Relaxed surfaces of CaGe2O5 (Cmce)

Miller indices refer to the conventional cell with roughly a = 5.4 Å, b = 9.6 Å, c = 13.2 Å. A slab's termination, or an adsorbate's site, needn't be the most stable one. Unless it was free, the lattice is the bulk crystal's, which may come from another functional.

A (001) slab (4 Ca, 8 Ge and 20 O atoms), relaxed in r2SCAN+rVV10 with the first 12 atoms held:
32
Lattice="5.3866 0 0 2.6933 4.8079 0 0 0 26.1307" pbc="T T F"
Ge 5.387 3.117 10.73
Ge 2.693 4.738 11.28
Ca 2.693 1.567 11.927
O 5.387 1.589 11.87
O 4.084 3.861 11.964
O 6.69 3.861 11.964
O 1.39 0.947 14.167
O 3.996 0.947 14.167
Ca 5.387 3.241 14.204
O 2.693 3.219 14.261
Ge 5.387 0.07 14.85
Ge 2.693 1.691 15.401
O 4.021 3.879 7.508
O 6.752 3.879 7.508
O 2.693 1.571 7.567
Ca 5.387 1.584 7.878
Ge 5.387 4.745 8.203
Ge 2.693 3.132 8.644
O 2.693 4.752 9.552
O 1.349 2.378 9.715
O 4.038 2.378 9.715
O 5.387 4.779 9.95
O 2.693 0.029 16.181
O 4.042 2.43 16.415
O 6.731 2.43 16.415
O 5.387 0.056 16.579
Ge 5.387 1.676 17.487
Ge 2.693 0.063 17.928
Ca 2.693 3.224 18.252
O 1.328 0.929 18.622
O 4.059 0.929 18.622
O 5.387 3.237 18.564

A (001) slab (8 Ca, 16 Ge and 40 O atoms), relaxed in r2SCAN+rVV10 with the first 32 atoms held:
64
Lattice="5.3866 0 0 2.6933 4.8079 0 0 0 39.4443" pbc="T T F"
O 1.39 0.947 14.167
O 3.996 0.947 14.167
Ca 5.387 3.241 14.204
O 2.693 3.219 14.261
Ge 5.387 0.07 14.85
Ge 2.693 1.691 15.401
O 2.693 0.042 16.203
O 4.04 2.439 16.394
O 6.733 2.439 16.394
O 5.387 0.042 16.584
Ge 5.387 1.691 17.386
Ge 2.693 0.07 17.937
O 5.387 3.219 18.527
O 1.303 0.947 18.621
O 4.084 0.947 18.621
Ca 2.693 3.241 18.583
O 3.996 3.861 20.824
O 6.777 3.861 20.824
O 2.693 1.589 20.918
Ca 5.387 1.567 20.861
Ge 5.387 4.738 21.507
Ge 2.693 3.117 22.058
O 2.693 4.766 22.86
O 1.347 2.368 23.051
O 4.04 2.368 23.051
O 5.387 4.766 23.241
Ge 5.387 3.117 24.043
Ge 2.693 4.738 24.594
Ca 2.693 1.567 25.24
O 5.387 1.589 25.183
O 4.084 3.861 25.277
O 6.69 3.861 25.277
O 4.018 3.917 7.509
O 6.756 3.917 7.509
O 2.693 1.596 7.567
Ca 5.387 1.591 7.88
Ge 5.387 4.772 8.209
Ge 2.693 3.156 8.64
O 2.693 4.761 9.563
O 1.344 2.401 9.703
O 4.042 2.401 9.703
O 5.387 4.803 9.962
Ge 5.387 3.137 10.728
Ge 2.693 4.725 11.291
Ca 2.693 1.59 11.907
O 5.387 1.584 11.851
O 4.076 3.834 11.97
O 6.697 3.834 11.97
O 1.383 0.974 27.474
O 4.004 0.974 27.474
Ca 5.387 3.218 27.537
O 2.693 3.224 27.593
Ge 5.387 0.083 28.153
Ge 2.693 1.671 28.716
O 2.693 0.005 29.482
O 1.349 2.407 29.741
O 4.038 2.407 29.741
O 5.387 0.046 29.881
Ge 5.387 1.652 30.805
Ge 2.693 0.036 31.235
Ca 2.693 3.217 31.565
O 1.324 0.891 31.935
O 4.062 0.891 31.935
O 5.387 3.212 31.877
